Relaxed crystal structures

NiIrGa2 (Fm-3m), relaxed in r2SCAN:
{"group": "Fm-3m", "cell": {"a": 5.943}, "sites": [["Ga", "8c", 0.25, 0.25, 0.25], ["Ni", "4b", 0.5, 0.5, 0.5], ["Ir", "4a", 0, 0, 0]]}

CoIrGa2 (Fm-3m), no spin, relaxed in r2SCAN:
{"group": "Fm-3m", "cell": {"a": 5.901}, "sites": [["Ga", "8c", 0.25, 0.25, 0.25], ["Co", "4b", 0.5, 0.5, 0.5], ["Ir", "4a", 0, 0, 0]]}

NiIrSi2 (Pmn21), relaxed in r2SCAN:
{"group": "Pmn2_1", "cell": {"a": 3.446, "b": 5.227, "c": 5.882}, "sites": [["Ir", "2a", 0, 0.7542, 0.195], ["Ni", "2a", 0, 0.2525, 0.3002], ["Si", "2a", 0, 0.9301, 0.5807], ["Si", "2a", 0, 0.4295, 0.9206]]}

NiIrSn2 (P-3m1), relaxed in r2SCAN:
{"group": "P-3m1", "cell": {"a": 3.993, "c": 5.304}, "sites": [["Ir", "1a", 0, 0, 0], ["Ni", "1b", 0, 0, 0.5], ["Sn", "2d", "1/3", "2/3", 0.2586]]}

NiIrSb2 (P-3m1), relaxed in r2SCAN:
{"group": "P-3m1", "cell": {"a": 4.018, "c": 5.273}, "sites": [["Ir", "1a", 0, 0, 0], ["Ni", "1b", 0, 0, 0.5], ["Sb", "2d", "1/3", "2/3", 0.2575]]}

NiIrSb2 (Pnnm), relaxed in r2SCAN:
{"group": "Pnnm", "cell": {"a": 5.257, "b": 6.879, "c": 4.075}, "sites": [["Ni", "2a", 0, 0, 0], ["Ir", "2d", 0, 0.5, 0.5], ["Sb", "4g", 0.2652, 0.344, 0]]}

NiIrGa3 (P3m1), relaxed in r2SCAN:
{"group": "P3m1", "cell": {"a": 4.123, "c": 5.031}, "sites": [["Ni", "1b", "1/3", "2/3", 0.145], ["Ir", "1c", "2/3", "1/3", 0.8513], ["Ga", "1a", 0, 0, -0.0022], ["Ga", "1b", "1/3", "2/3", 0.6263], ["Ga", "1c", "2/3", "1/3", 0.3549]]}

NiIr (I41/amd), relaxed in r2SCAN:
{"group": "I4_1/amd", "origin": 1, "cell": {"a": 3.636, "c": 7.491}, "sites": [["Ni", "4a", 0, 0, 0], ["Ir", "4b", 0, 0, 0.5]]}

NiIrGe2 (P21/m), relaxed in r2SCAN:
{"group": "P2_1/m", "cell": {"a": 5.283, "b": 3.599, "c": 6.16, "beta": 89.89}, "sites": [["Ir", "2e", 0.0004, 0.25, 0.2029], ["Ni", "2e", 0.5054, 0.25, 0.2891], ["Ge", "2e", 0.1993, 0.25, 0.578], ["Ge", "2e", 0.6885, 0.25, 0.9101]]}

NiIrGe2 (Pmc21), relaxed in r2SCAN:
{"group": "Pmc2_1", "cell": {"a": 3.524, "b": 6.025, "c": 5.456}, "sites": [["Ir", "2a", 0, 0.9447, 0.004], ["Ni", "2b", 0.5, 0.5524, 0.9994], ["Ge", "2a", 0, 0.3419, 0.1898], ["Ge", "2b", 0.5, 0.1783, 0.8133]]}

NiIrGe2 (P21/c), relaxed in r2SCAN:
{"group": "P2_1/n", "cell": {"a": 5.363, "b": 6.128, "c": 7.094, "beta": 90.26}, "sites": [["Ir", "4e", 0.0017, 0.2006, 0.1284], ["Ni", "4e", 0.0031, 0.2011, 0.6223], ["Ge", "4e", 0.1929, 0.5795, 0.1255], ["Ge", "4e", 0.1864, 0.5816, 0.621]]}

NiIrGe2 (C2/m), relaxed in r2SCAN:
{"group": "C2/m", "cell": {"a": 12.293, "b": 3.817, "c": 5.064, "beta": 98.04}, "sites": [["Ni", "2a", 0, 0, 0], ["Ni", "2c", 0, 0, 0.5], ["Ir", "4i", 0.1906, 0, 0.3105], ["Ge", "4i", 0.1852, 0, 0.8105], ["Ge", "4i", 0.4431, 0, 0.731]]}
